Relaxed structures from a DFT study of As on Ga's site near the interface of Al2O3 on As-terminated In0.5Ga0.5As(001)

They can include metastable forms and reference structures, such as a clean host or a free molecule. Learned potentials proposed many of the starting structures, and made any amorphous part.

A periodic cell (Al58As57Ga23H4In24O81, charge +1, net moment 1 μB), relaxed in r2SCAN:
247
Lattice="11.849 0 0 0 11.7451 0 -0.5169 -0.4714 31.2563" pbc="T T T"
As 0.919 0.692 0.213
As 7.972 2.07 0.222
As 4.135 4.687 0.189
As 0.656 6.477 0.344
As 8.097 7.719 0.261
As 10.639 4.811 0.354
H 5.212 5.746 0.37
As 4.502 10.569 0.39
As 9.564 9.7 0.596
In 11.784 2.771 1.582
In 5.81 3.012 1.646
Ga 8.511 0.011 1.728
In 11.66 8.556 1.749
In 5.837 8.706 1.655
As 2.729 11.634 1.705
Ga 2.564 5.69 1.813
Ga 9.047 5.954 1.85
As 10.085 1.389 3.095
As 7.444 4.465 3.107
As 4.119 7.223 3.07
As 4.289 1.501 3.19
As 1.413 10.06 3.185
As 1.431 4.132 3.292
As 7.323 10.183 3.256
As 10.19 7.313 3.503
Ga 8.732 2.869 4.59
In 5.754 5.812 4.622
In 11.664 11.664 4.612
In 5.763 -0.065 4.716
Ga 2.904 2.849 4.75
Ga 2.863 8.666 4.665
In 11.76 5.679 4.785
Ga 8.737 8.799 4.791
As 1.474 1.333 6.103
As 7.396 1.416 6.117
As 7.327 7.279 6.14
As 4.158 10.18 6.135
As 4.234 4.334 6.173
As 10.065 4.263 6.162
As 1.498 7.232 6.16
As 10.141 10.231 6.194
Ga 8.752 -0.046 7.615
In 5.802 2.835 7.649
In 11.716 2.799 7.602
Ga 2.839 5.776 7.633
Ga 8.697 5.783 7.6
In 11.719 8.694 7.639
Ga 2.793 11.621 7.628
In 5.759 8.735 7.654
As 4.18 1.345 9.081
As 10.113 1.369 9.091
As 1.447 4.306 9.056
As 7.365 4.334 9.108
As 4.174 7.23 9.094
As 10.073 7.234 9.073
As 1.453 10.166 9.113
As 7.384 10.223 9.072
Ga 2.808 2.836 10.529
Ga 8.754 2.854 10.533
In 11.651 5.729 10.545
In -0.157 -0.107 10.576
In 5.791 -0.097 10.598
In 5.733 5.768 10.601
Ga 2.806 8.662 10.567
Ga 8.724 8.737 10.557
As 1.419 1.418 11.996
As 7.394 1.437 12.021
As 1.388 7.199 12.001
As 7.339 7.262 12.013
As 4.219 10.091 11.998
As 10.103 10.185 12.048
As 10.103 4.241 12.055
As 4.148 4.264 12.059
Ga 2.819 -0.127 13.31
Ga 8.681 5.74 13.416
Ga 8.781 0.002 13.486
Ga 2.69 5.695 13.485
In -0.168 8.671 13.521
In -0.146 2.814 13.612
In 5.813 2.862 13.567
In 5.779 8.666 13.609
As 4.154 1.271 14.799
As 1.45 10.274 14.817
As 4.028 7.135 14.931
As 9.99 7.161 14.889
As 7.437 10.295 14.9
As 10.144 1.359 15.145
As 1.405 4.274 15.145
As 7.334 4.443 15.06
Ga 8.802 8.802 16.332
Ga 2.864 8.874 16.275
In 5.637 -0.187 16.374
Ga 2.789 2.544 16.416
Ga 8.71 2.946 16.469
In 11.538 5.796 16.504
In -0.075 -0.219 16.619
In 5.527 5.736 16.587
As 0.777 7.988 17.507
As 6.597 7.986 17.519
H 8.427 0.341 17.731
As 2.13 0.603 17.794
As 7.322 1.38 17.758
As 4.553 3.533 17.774
As 10.665 9.48 17.943
As 4.681 9.616 17.868
As 9.983 4.507 18.245
H 1.116 7.711 18.959
Al 2.981 3.96 19.448
O 9.57 -0.26 19.742
O 1.376 4.661 19.767
O 6.851 5.892 19.832
Al -0.187 3.727 19.87
Al 6.894 7.834 19.92
O -0.019 1.936 19.977
Al 8.61 5.7 19.968
Al 1.562 1.036 20.097
Al 7.444 1.737 20.188
O 6.908 9.599 20.215
O 4.478 0.346 20.32
O 8.756 7.473 20.398
Al 10.378 1.029 20.495
O 9.117 2.318 20.515
Al 8.298 10.657 20.529
O 3.788 5.16 20.58
Al 5.584 10.807 20.619
O 2.719 2.503 20.679
O 6.077 2.793 20.7
Al 4.481 1.961 20.754
O 7.089 0.16 20.941
Al 5.446 5.739 20.884
Al 2.092 5.838 21.064
O 5.42 7.504 21.099
O 1.153 -0.15 21.299
O 2.592 7.507 21.457
O 11.122 3.847 21.597
O 8.716 4.94 21.594
O 0.348 6.381 21.638
Al 9.836 8.23 21.655
O -0.321 8.877 21.886
O 9.117 9.855 21.879
Al 9.314 3.306 22.008
Al 4.11 8.298 22.034
O 4.686 10.021 22.017
O 10.487 0.714 22.274
O 6.218 5.118 22.41
Al 0.654 10.379 22.392
O 4.4 2.632 22.501
Al 6.159 3.318 22.455
O 1.952 4.742 22.512
Al 1.043 7.817 22.473
O 7.77 2.532 22.633
Al 0.153 4.969 22.646
Al 2.686 3.17 22.695
Al 7.907 5.887 22.909
O 9.278 7.14 22.977
O 1.892 9.357 23.112
Al 9.736 10.836 23.214
Al 11.392 1.817 23.341
O 1.225 2.387 23.299
Al 4.762 10.949 23.581
O 10.07 2.964 23.669
O 4.079 7.697 23.743
O 5.868 0.715 23.752
O 11.412 10.744 23.834
O 8.45 -0.003 23.987
Al 7.452 1.452 23.996
O 3.509 0.487 24.123
O 7.086 7.052 24.219
O 1.204 7.232 24.181
O 6.098 3.126 24.308
O 11.413 5.131 24.334
Al 4.614 1.919 24.416
O 8.293 4.837 24.372
O 6.107 9.967 24.354
O 9.052 9.421 24.526
O 3.207 3.288 24.603
Al 8.807 7.7 24.605
Al 2.555 8.521 24.625
Al 5.395 7.173 24.779
Al 9.925 4.262 24.885
O 3.739 9.938 24.883
Al 7.693 10.421 24.93
O -0.053 1.417 25.046
Al 6.667 4.602 25.094
Al 1.523 2.402 25.184
O 5.116 5.465 25.264
Al -0.129 -0.285 25.411
Al 0.824 5.934 25.401
Al 3.007 -0.312 25.689
O 7.886 1.638 25.79
Al 3.609 4.598 25.795
O 9.582 6.944 25.934
O 2.516 5.912 25.985
Al 5.308 9.834 25.987
O 1.341 10.742 25.996
O 1 3.767 26.183
O 2.434 1.308 26.272
O 4.923 1.951 26.251
O 5.329 8.071 26.317
O 9.847 3.428 26.434
O 2.209 8.431 26.407
O 10.282 -0.002 26.454
Al 9.515 1.638 26.575
O 7.094 10.25 26.572
Al 6.544 2.3 26.736
O 6.813 4.061 26.741
O 4.436 11.122 26.869
O 0.291 6.599 27.032
Al 10.575 7.529 27.217
O 11.152 9.206 27.271
O 3.51 3.823 27.438
Al 1.143 9.571 27.422
Al 3.504 2.007 27.514
Al 2.187 6.963 27.517
Al 1.116 3.653 27.943
Al 5.224 7.593 28.041
Al 10.556 10.772 27.95
Al 7.64 10.01 28.241
Al 9.689 3.681 28.284
Al 6.756 4.796 28.339
O 3.856 6.509 28.288
O 9.365 1.905 28.353
O 6.869 1.994 28.409
O 6.589 6.533 28.417
O 8.328 8.452 28.37
O 0.353 11.12 28.41
O 1.807 2.117 28.587
O 11.354 4.117 28.612
O 1.73 5.25 28.689
O 9.009 11.089 28.705
Al 4.721 11.199 28.65
O 8.458 4.873 28.757
O 10.278 6.765 28.807
O 1.759 8.396 28.771
O 4.682 9.13 28.758
O 4.404 1.305 28.921
O 2.839 10.987 28.947
Al 3.633 4.852 28.962
O 6.519 11.168 29
Al -0.063 5.79 29.133
Al 8.405 6.838 29.066
Al 7.979 0.787 29.177
O 5.416 4.059 29.211
Al 1.498 0.45 29.271
Al 3.059 9.298 29.579
Al 5.651 2.314 29.689
H 9.445 9.419 30.415

A periodic cell (Al58As57Ga23H4In24O81), relaxed in r2SCAN:
247
Lattice="11.849 0 0 0 11.7451 0 -0.5169 -0.4714 31.2563" pbc="T T T"
As 0.83 0.548 0.213
As 7.911 2.062 0.234
As 4.157 4.737 0.219
As 8.107 7.716 0.267
As 10.682 4.793 0.43
H 5.268 5.764 0.367
As 0.693 6.479 0.499
As 3.293 8.932 0.511
As 9.572 9.705 0.621
As 2.768 11.253 1.421
In 5.725 8.684 1.546
In 0.031 2.71 1.615
Ga 8.49 0.021 1.74
In 5.739 3.012 1.77
In 11.669 8.599 1.821
Ga 2.652 5.737 1.923
Ga 9.054 5.948 1.87
As 10.079 1.405 3.102
As 4.107 1.503 3.15
As 7.45 4.466 3.131
As 4.226 7.179 3.239
As 1.433 10.133 3.196
As 7.181 10.218 3.183
As 1.453 4.149 3.344
As 10.155 7.339 3.52
In 11.686 -0.022 4.623
Ga 8.734 2.883 4.6
In 5.672 0.062 4.651
In 5.806 5.759 4.744
Ga 2.884 8.695 4.673
Ga 8.66 8.835 4.74
Ga 2.966 2.894 4.793
In 11.751 5.704 4.784
As 1.484 1.382 6.135
As 7.381 1.418 6.109
As 4.168 10.233 6.137
As 10.107 10.259 6.147
As 10.064 4.289 6.177
As 1.486 7.269 6.162
As 7.343 7.312 6.184
As 4.229 4.353 6.28
Ga 2.784 -0.104 7.63
Ga 8.745 -0.025 7.598
In 11.717 2.831 7.611
Ga 8.716 5.814 7.619
In 11.685 8.726 7.608
In 5.811 2.823 7.677
Ga 2.83 5.83 7.66
In 5.75 8.78 7.651
As 4.172 1.352 9.108
As 10.105 1.392 9.088
As 1.443 4.34 9.075
As 7.369 4.354 9.117
As 4.172 7.279 9.113
As 10.081 7.266 9.095
As 1.43 10.184 9.107
As 7.388 10.249 9.08
Ga 2.808 2.863 10.532
Ga 8.755 2.875 10.534
In -0.164 -0.081 10.566
In 5.793 -0.081 10.605
In 5.731 5.792 10.591
In 11.652 5.756 10.556
Ga 2.791 8.696 10.568
Ga 8.722 8.765 10.56
As 1.416 1.439 11.997
As 7.397 1.457 12.027
As 1.389 7.224 12.012
As 7.337 7.281 12.016
As 4.212 10.113 12.005
As 4.149 4.292 12.064
As 10.103 4.262 12.061
As 10.104 10.212 12.055
Ga 2.817 -0.103 13.309
Ga 8.68 5.76 13.414
Ga 8.782 0.024 13.487
Ga 2.692 5.721 13.486
In -0.169 8.695 13.521
In -0.145 2.835 13.608
In 5.816 2.886 13.561
In 5.774 8.685 13.604
As 4.16 1.29 14.794
As 1.454 10.292 14.82
As 4.027 7.159 14.937
As 9.991 7.18 14.888
As 7.437 10.311 14.897
As 10.147 1.38 15.147
As 1.408 4.293 15.144
As 7.338 4.462 15.06
Ga 8.805 8.821 16.326
Ga 2.866 8.894 16.283
In 5.641 -0.169 16.368
Ga 2.799 2.566 16.406
Ga 8.713 2.964 16.465
In 11.542 5.815 16.497
In -0.073 -0.199 16.613
In 5.527 5.751 16.577
As 0.776 8.005 17.509
As 6.603 7.995 17.51
H 8.434 0.357 17.729
As 2.135 0.622 17.779
As 7.328 1.396 17.755
As 4.576 3.543 17.754
As 10.666 9.5 17.939
As 4.697 9.632 17.873
As 9.992 4.519 18.24
H 1.11 7.723 18.96
Al 3.001 3.936 19.431
O 9.583 -0.254 19.738
O 1.397 4.647 19.743
O 6.871 5.878 19.814
Al -0.178 3.735 19.855
Al 6.911 7.826 19.903
O -0.02 1.947 19.957
Al 8.626 5.694 19.969
Al 1.562 1.052 20.076
Al 7.446 1.739 20.183
O 6.928 9.594 20.197
O 4.484 0.341 20.325
O 8.765 7.468 20.392
Al 10.385 1.038 20.492
O 9.117 2.324 20.517
Al 8.309 10.658 20.513
O 3.808 5.143 20.562
Al 5.596 10.8 20.59
O 2.731 2.492 20.655
O 6.075 2.783 20.709
Al 4.48 1.95 20.777
O 7.097 0.157 20.923
Al 5.465 5.724 20.864
Al 2.118 5.821 21.032
O 5.442 7.492 21.072
O 1.123 -0.13 21.268
O 2.62 7.503 21.387
O 11.132 3.848 21.584
O 8.727 4.943 21.6
O 0.37 6.372 21.579
Al 9.829 8.23 21.652
O -0.321 8.879 21.82
O 9.112 9.855 21.873
Al 9.321 3.308 22.014
Al 4.132 8.296 21.992
O 4.72 10.013 21.999
O 10.481 0.725 22.272
O 6.224 5.112 22.399
Al 1.066 7.84 22.358
Al 0.636 10.388 22.351
O 4.396 2.641 22.506
Al 6.163 3.313 22.463
O 1.969 4.751 22.499
O 7.779 2.534 22.642
Al 0.168 4.977 22.618
Al 2.693 3.184 22.741
Al 7.906 5.879 22.918
O 9.271 7.146 22.981
O 1.922 9.383 23.008
Al 9.719 10.836 23.207
Al 11.396 1.829 23.329
O 1.224 2.399 23.301
Al 4.781 10.952 23.562
O 5.874 0.723 23.732
O 10.086 2.984 23.673
O 4.089 7.689 23.698
O 11.392 10.698 23.802
O 8.454 0 24.003
Al 7.455 1.458 24.009
O 3.517 0.485 24.11
O 1.217 7.28 24.055
O 7.072 7.04 24.217
O 6.099 3.124 24.314
O 11.427 5.15 24.306
Al 4.617 1.912 24.428
O 8.291 4.83 24.382
O 6.119 9.987 24.363
Al 2.571 8.542 24.53
O 9.042 9.414 24.53
O 3.202 3.261 24.618
Al 8.792 7.693 24.618
Al 5.375 7.15 24.771
O 3.755 9.938 24.834
Al 9.94 4.277 24.902
O -0.051 1.361 24.999
Al 7.7 10.424 24.957
Al 6.664 4.594 25.115
Al 1.508 2.346 25.208
O 5.097 5.446 25.267
Al 0.796 6.076 25.288
Al -0.153 -0.324 25.382
Al 3.001 -0.337 25.66
O 7.88 1.63 25.803
Al 3.583 4.572 25.809
O 2.443 5.845 25.915
O 9.548 6.917 25.946
O 1.335 10.692 25.907
Al 5.301 9.815 25.982
O 2.436 1.253 26.285
O 4.921 1.924 26.257
O 0.948 3.616 26.251
O 5.314 8.055 26.304
O 2.224 8.384 26.282
O 9.837 3.425 26.446
O 10.301 0 26.471
Al 9.511 1.631 26.593
O 7.089 10.225 26.593
Al 6.536 2.284 26.763
O 6.801 4.048 26.759
O 0.276 6.675 26.874
O 4.376 11.053 26.89
Al 10.562 7.496 27.235
O 11.115 9.201 27.233
Al 1.108 9.489 27.29
Al 2.119 6.924 27.445
Al 3.482 1.983 27.537
O 3.483 3.803 27.451
Al 1.08 3.595 27.984
Al 5.189 7.565 28.033
Al 10.608 10.772 27.972
O 3.812 6.474 28.213
Al 9.673 3.665 28.302
Al 7.675 9.968 28.255
O 0.457 11.067 28.35
O 9.362 1.888 28.366
O 6.876 1.959 28.424
Al 6.737 4.797 28.357
O 6.57 6.533 28.426
O 8.396 8.412 28.354
O 1.828 2.062 28.637
O 1.732 8.391 28.608
O 11.333 4.048 28.694
O 1.659 5.242 28.691
O 9.033 11.07 28.708
Al 4.731 11.156 28.657
O 8.445 4.865 28.771
O 10.331 6.704 28.829
O 4.681 9.096 28.78
O 4.43 1.278 28.9
Al 3.592 4.851 28.974
O 6.526 11.107 29.024
Al 8.425 6.814 29.103
Al 7.989 0.762 29.211
O 5.401 4.038 29.209
Al 1.533 0.377 29.35
O 2.972 10.963 29.255
Al -0.104 5.675 29.366
Al 3.024 9.176 29.547
Al 5.649 2.296 29.705
H 9.477 9.425 30.447

A periodic cell (Al58As57Ga23H4In24O81, charge +1, net moment 1 μB), relaxed in r2SCAN:
247
Lattice="11.849 0 0 0 11.7451 0 -0.5169 -0.4714 31.2563" pbc="T T T"
As 0.89 0.656 0.247
As 7.938 2.073 0.221
As 4.144 4.734 0.202
As 8.103 7.725 0.26
As 10.655 4.816 0.404
H 5.241 5.773 0.373
As 0.679 6.483 0.465
As 3.369 9.181 0.611
As 9.568 9.708 0.614
In 11.802 2.759 1.628
In 5.782 8.685 1.585
As 2.689 11.4 1.586
Ga 8.493 0.02 1.726
In 5.763 3.017 1.68
In 11.663 8.593 1.803
Ga 2.625 5.718 1.898
Ga 9.033 5.952 1.869
As 10.059 1.394 3.108
As 4.182 1.459 3.129
As 7.426 4.455 3.13
As 4.199 7.171 3.198
As 7.229 10.204 3.197
As 1.434 4.14 3.321
As 1.374 10.124 3.256
As 10.16 7.324 3.515
Ga 8.71 2.867 4.6
In 5.697 -0.028 4.688
In 11.617 -0.041 4.67
In 5.765 5.744 4.727
Ga 2.874 8.667 4.678
Ga 2.88 2.823 4.764
In 11.737 5.683 4.793
Ga 8.666 8.796 4.76
As 1.452 1.34 6.145
As 7.362 1.407 6.11
As 4.149 10.193 6.149
As 4.205 4.28 6.224
As 10.047 4.264 6.171
As 1.476 7.242 6.158
As 7.318 7.279 6.173
As 10.078 10.22 6.182
Ga 8.715 -0.052 7.615
In 11.695 2.815 7.626
Ga 2.816 5.775 7.636
Ga 8.695 5.787 7.618
In 11.683 8.696 7.629
Ga 2.775 11.615 7.647
In 5.789 2.803 7.685
In 5.74 8.742 7.667
As 4.16 1.328 9.111
As 10.087 1.364 9.087
As 1.431 4.315 9.074
As 7.352 4.332 9.114
As 4.155 7.228 9.095
As 10.064 7.236 9.091
As 1.423 10.159 9.113
As 7.365 10.224 9.088
Ga 2.795 2.838 10.538
Ga 8.741 2.852 10.536
In 5.776 -0.105 10.621
In 11.671 -0.105 10.574
In 11.639 5.735 10.562
In 5.718 5.768 10.6
Ga 2.783 8.657 10.566
Ga 8.71 8.74 10.566
As 1.403 1.416 11.996
As 7.384 1.438 12.027
As 1.378 7.201 12.012
As 7.325 7.26 12.015
As 4.198 10.079 12.003
As 10.091 4.237 12.058
As 4.137 4.266 12.064
As 10.091 10.188 12.053
Ga 2.805 -0.129 13.308
Ga 8.671 5.739 13.414
Ga 8.772 0.005 13.49
Ga 2.683 5.697 13.489
In -0.177 8.677 13.525
In -0.155 2.814 13.613
In 5.807 2.866 13.568
In 5.765 8.663 13.613
As 4.148 1.268 14.79
As 1.442 10.276 14.82
As 4.018 7.135 14.938
As 9.981 7.162 14.884
As 7.426 10.295 14.896
As 10.138 1.36 15.147
As 1.399 4.274 15.143
As 7.329 4.445 15.059
Ga 8.795 8.804 16.324
Ga 2.858 8.877 16.279
In 5.63 -0.184 16.371
Ga 2.79 2.545 16.407
Ga 8.707 2.949 16.466
In 11.535 5.802 16.494
In -0.081 -0.215 16.621
In 5.523 5.735 16.584
As 0.767 7.991 17.504
As 6.593 7.986 17.508
H 8.427 0.34 17.725
As 2.131 0.605 17.782
As 7.322 1.381 17.753
As 4.567 3.523 17.756
As 10.655 9.482 17.937
As 4.681 9.617 17.869
As 9.987 4.512 18.236
H 1.101 7.708 18.956
Al 3 3.95 19.43
O 9.588 -0.251 19.733
O 1.397 4.658 19.743
O 6.869 5.888 19.814
Al -0.176 3.74 19.852
Al 6.911 7.836 19.902
O -0.014 1.952 19.956
Al 8.625 5.702 19.961
Al 1.567 1.056 20.077
Al 7.453 1.744 20.18
O 6.927 9.606 20.189
O 4.494 0.352 20.313
O 8.765 7.477 20.39
Al 10.39 1.042 20.484
O 9.124 2.328 20.511
Al 8.314 10.664 20.51
O 3.81 5.156 20.558
Al 5.604 10.814 20.597
O 2.733 2.503 20.663
O 6.087 2.796 20.701
Al 4.49 1.964 20.758
O 7.106 0.165 20.931
Al 5.466 5.737 20.866
Al 2.119 5.834 21.033
O 5.445 7.504 21.078
O 1.134 -0.122 21.275
O 2.622 7.513 21.399
O 11.137 3.854 21.582
O 8.732 4.95 21.591
O 0.373 6.382 21.589
Al 9.835 8.238 21.648
O -0.315 8.888 21.829
O 9.116 9.863 21.872
Al 9.327 3.316 22.005
Al 4.134 8.309 21.996
O 4.72 10.027 22
O 10.487 0.727 22.267
O 6.231 5.123 22.401
Al 1.068 7.846 22.375
Al 0.646 10.394 22.354
O 4.408 2.645 22.499
Al 6.171 3.323 22.455
O 1.975 4.756 22.495
O 7.785 2.543 22.636
Al 0.175 4.981 22.618
Al 2.698 3.183 22.711
Al 7.917 5.89 22.907
O 9.276 7.155 22.978
O 1.924 9.389 23.024
Al 9.732 10.852 23.195
Al 11.403 1.835 23.32
O 1.232 2.404 23.294
Al 4.784 10.964 23.561
O 5.882 0.731 23.737
O 10.091 2.987 23.665
O 4.093 7.707 23.706
O 11.403 10.714 23.805
O 8.463 0.005 23.999
Al 7.467 1.464 23.998
O 3.522 0.499 24.11
O 1.221 7.288 24.078
O 7.08 7.042 24.227
O 6.107 3.139 24.31
O 11.436 5.156 24.308
Al 4.625 1.927 24.414
O 8.305 4.842 24.371
O 6.122 9.99 24.359
Al 2.575 8.551 24.542
O 9.05 9.42 24.533
O 3.209 3.274 24.607
Al 8.801 7.7 24.615
Al 5.383 7.171 24.773
O 3.757 9.954 24.842
Al 9.947 4.283 24.887
Al 7.706 10.429 24.946
O -0.047 1.383 25.002
Al 6.67 4.622 25.093
Al 1.519 2.368 25.194
O 5.102 5.466 25.261
Al 0.806 6.069 25.305
Al -0.141 -0.305 25.38
Al 3.007 -0.318 25.66
O 7.899 1.647 25.791
Al 3.592 4.589 25.79
O 2.462 5.87 25.927
O 9.564 6.935 25.948
O 1.339 10.718 25.936
Al 5.306 9.834 25.977
O 4.934 1.937 26.248
O 0.968 3.648 26.239
O 2.442 1.276 26.282
O 5.319 8.076 26.311
O 2.229 8.407 26.303
O 9.852 3.441 26.436
O 10.316 0.013 26.474
Al 9.53 1.646 26.577
O 7.094 10.249 26.587
Al 6.552 2.31 26.734
O 6.812 4.075 26.741
O 0.291 6.677 26.905
O 4.384 11.072 26.893
Al 10.577 7.519 27.229
O 11.137 9.218 27.253
Al 1.124 9.51 27.313
O 3.505 3.823 27.438
Al 3.504 2.004 27.516
Al 2.146 6.947 27.451
Al 1.093 3.614 27.972
Al 5.205 7.59 28.037
Al 10.619 10.792 27.973
O 3.829 6.5 28.235
Al 7.682 9.995 28.245
Al 9.684 3.685 28.28
Al 6.749 4.816 28.337
O 9.376 1.906 28.355
O 6.891 1.991 28.402
O 6.585 6.552 28.422
O 8.392 8.439 28.362
O 0.456 11.092 28.394
O 1.84 2.089 28.632
O 1.761 8.411 28.641
Al 4.748 11.188 28.65
O 11.344 4.075 28.678
O 1.683 5.253 28.69
O 9.045 11.089 28.711
O 8.457 4.883 28.759
O 10.331 6.731 28.825
O 4.696 9.118 28.801
O 4.442 1.306 28.894
Al 3.61 4.862 28.955
O 6.54 11.143 29.015
Al 8.429 6.831 29.079
Al 8.001 0.788 29.181
O 5.415 4.065 29.206
Al 1.558 0.415 29.34
Al -0.083 5.712 29.309
O 2.985 11.001 29.251
Al 3.046 9.224 29.562
Al 5.668 2.323 29.676
H 9.464 9.427 30.436

A periodic cell (Al58As57Ga23H4In24O81, charge +2), relaxed in r2SCAN:
247
Lattice="11.849 0 0 0 11.7451 0 -0.5169 -0.4714 31.2563" pbc="T T T"
As 7.976 2.08 0.215
As 4.135 4.699 0.177
As 8.109 7.732 0.244
As 0.991 0.764 0.296
As 10.634 4.804 0.331
As 0.662 6.47 0.327
H 5.229 5.735 0.393
As 9.581 9.702 0.604
As 3.479 9.421 0.732
In 11.74 2.809 1.648
In 5.758 2.975 1.598
In 5.857 8.673 1.637
Ga 8.51 0.011 1.706
In 11.689 8.548 1.744
As 2.651 11.508 1.718
Ga 2.572 5.701 1.816
Ga 9.031 5.928 1.832
As 4.161 1.353 3.066
As 10.049 1.377 3.107
As 7.396 4.418 3.101
As 4.16 7.151 3.129
As 7.282 10.197 3.214
As 1.417 4.15 3.296
As 1.333 10.104 3.284
As 10.168 7.3 3.481
Ga 8.683 2.842 4.588
In 11.564 -0.065 4.696
Ga 2.799 2.767 4.732
In 5.726 5.718 4.679
Ga 2.868 8.63 4.666
In 5.691 11.627 4.704
In 11.714 5.662 4.796
Ga 8.678 8.75 4.762
As 1.419 1.301 6.146
As 7.328 1.386 6.089
As 1.464 7.213 6.145
As 7.292 7.238 6.14
As 4.186 4.216 6.16
As 10.022 4.233 6.155
As 4.124 10.143 6.154
As 10.057 10.175 6.197
Ga 8.68 -0.086 7.61
In 11.665 2.792 7.631
Ga 2.8 5.722 7.607
Ga 8.669 5.755 7.605
In 11.68 8.663 7.643
In 5.766 2.78 7.679
In 5.733 8.693 7.667
Ga 2.761 11.585 7.653
As 4.146 1.301 9.103
As 10.059 1.33 9.074
As 1.416 4.285 9.062
As 7.332 4.305 9.103
As 4.138 7.176 9.073
As 10.043 7.201 9.076
As 1.412 10.132 9.114
As 7.341 10.19 9.083
Ga 2.779 2.81 10.537
Ga 8.721 2.823 10.532
In 5.76 -0.134 10.625
In 11.651 -0.132 10.573
In 5.702 5.737 10.603
In 11.623 5.709 10.559
Ga 2.773 8.617 10.559
Ga 8.696 8.71 10.563
As 1.387 1.389 11.99
As 7.368 1.411 12.023
As 10.076 4.206 12.049
As 1.365 7.172 12.007
As 7.31 7.232 12.009
As 4.184 10.045 11.996
As 10.075 10.157 12.047
As 4.123 4.234 12.06
Ga 2.792 -0.157 13.305
Ga 8.659 5.712 13.41
Ga 8.759 -0.021 13.488
Ga 2.671 5.667 13.489
In -0.189 8.653 13.525
In -0.166 2.789 13.613
In 5.795 2.839 13.573
In 5.755 8.636 13.616
As 4.135 1.243 14.79
As 1.429 10.254 14.818
As 4.007 7.106 14.935
As 9.969 7.136 14.878
As 7.414 10.273 14.894
As 10.127 1.334 15.143
As 1.388 4.249 15.142
As 7.319 4.421 15.058
Ga 8.782 8.779 16.321
Ga 2.848 8.854 16.273
In 5.619 -0.206 16.374
Ga 2.776 2.518 16.413
Ga 8.7 2.926 16.466
In 11.525 5.781 16.493
In -0.09 -0.236 16.626
In 5.517 5.714 16.59
As 0.758 7.97 17.5
As 6.582 7.969 17.51
H 8.422 0.316 17.722
As 2.124 0.579 17.789
As 7.319 1.357 17.755
As 4.552 3.503 17.764
As 10.642 9.458 17.931
As 4.664 9.596 17.864
As 9.985 4.496 18.24
H 1.092 7.688 18.952
Al 2.996 3.965 19.44
O 9.594 -0.253 19.734
O 1.393 4.669 19.761
O 6.867 5.895 19.826
Al -0.172 3.739 19.866
Al 6.909 7.841 19.908
O -0.002 1.95 19.97
Al 8.624 5.705 19.958
Al 1.576 1.048 20.088
Al 7.465 1.741 20.18
O 6.926 9.611 20.19
O 4.506 0.358 20.307
O 8.767 7.479 20.389
Al 10.398 1.039 20.486
O 9.135 2.326 20.513
Al 8.319 10.664 20.513
O 3.809 5.166 20.567
Al 5.611 10.821 20.612
Al 4.505 1.975 20.736
O 2.738 2.51 20.675
O 6.103 2.804 20.694
O 7.115 0.167 20.943
Al 5.465 5.747 20.879
Al 2.115 5.843 21.055
O 5.443 7.512 21.095
O 1.161 -0.129 21.293
O 2.614 7.515 21.441
O 11.147 3.852 21.599
O 8.74 4.95 21.587
O 0.37 6.383 21.631
Al 9.845 8.24 21.643
O -0.307 8.887 21.858
O 9.126 9.864 21.874
Al 9.336 3.317 22.003
Al 4.131 8.313 22.016
O 4.715 10.034 22.009
O 10.504 0.722 22.269
Al 6.183 3.326 22.449
O 6.24 5.129 22.41
Al 1.059 7.835 22.436
Al 0.662 10.39 22.37
O 4.425 2.641 22.492
O 1.985 4.755 22.509
O 7.795 2.546 22.634
Al 0.185 4.973 22.647
Al 2.71 3.177 22.682
Al 7.929 5.894 22.9
O 9.283 7.157 22.972
O 1.918 9.379 23.073
Al 9.751 10.854 23.196
Al 11.417 1.835 23.32
O 1.248 2.405 23.292
Al 4.788 10.968 23.567
O 5.897 0.728 23.748
O 10.096 2.979 23.668
O 4.095 7.717 23.732
O 11.421 10.729 23.822
O 8.476 0.006 23.993
Al 7.484 1.464 23.992
O 3.533 0.503 24.117
O 7.097 7.046 24.243
O 1.204 7.278 24.154
O 6.118 3.146 24.31
O 11.445 5.146 24.342
Al 4.641 1.934 24.405
O 8.318 4.85 24.367
O 6.124 9.98 24.358
O 9.062 9.426 24.535
O 3.229 3.284 24.602
Al 8.821 7.706 24.605
Al 2.577 8.547 24.579
Al 5.401 7.193 24.785
Al 9.948 4.276 24.882
O 3.759 9.96 24.868
Al 7.711 10.432 24.93
O -0.028 1.408 25.015
Al 6.675 4.641 25.074
Al 1.545 2.393 25.182
O 5.11 5.486 25.259
Al -0.116 -0.285 25.388
Al 0.806 6.03 25.386
Al 3.018 -0.302 25.671
O 7.931 1.659 25.783
Al 3.605 4.607 25.777
O 9.621 6.961 25.929
O 2.488 5.901 25.971
Al 5.316 9.852 25.982
O 1.354 10.742 25.983
O 4.964 1.927 26.241
O 1.017 3.701 26.224
O 2.46 1.301 26.283
O 5.333 8.097 26.33
O 2.226 8.419 26.349
O 9.873 3.452 26.438
O 10.348 0.029 26.489
Al 9.559 1.662 26.573
O 7.104 10.283 26.578
Al 6.58 2.327 26.711
O 6.825 4.093 26.724
O 4.393 11.083 26.91
O 0.294 6.636 27.06
Al 10.549 7.58 27.245
O 11.175 9.244 27.288
O 3.559 3.83 27.422
Al 1.156 9.536 27.363
Al 3.551 2.017 27.494
Al 2.222 6.972 27.489
Al 1.139 3.625 27.965
Al 10.649 10.826 27.989
Al 5.245 7.619 28.056
Al 7.707 10.025 28.226
Al 9.717 3.703 28.282
Al 6.779 4.829 28.318
O 3.882 6.522 28.27
O 8.411 8.462 28.323
O 9.414 1.92 28.36
O 6.924 2.017 28.386
O 6.62 6.568 28.416
O 0.477 11.118 28.453
O 1.871 2.109 28.631
O -0.467 4.126 28.625
O 8.48 4.896 28.745
O 1.765 5.246 28.677
O 1.816 8.433 28.701
O 9.072 11.105 28.72
Al 4.782 11.217 28.655
O 10.299 6.777 28.822
O 4.729 9.136 28.841
O 4.473 1.33 28.891
Al 3.657 4.861 28.94
O 6.571 11.17 29.011
Al -0.023 5.814 29.073
Al 8.432 6.852 29.057
Al 8.031 0.811 29.166
O 5.451 4.089 29.208
Al 1.608 0.451 29.346
O 3.019 11.034 29.272
Al 3.092 9.271 29.609
Al 5.704 2.347 29.656
H 9.446 9.435 30.42
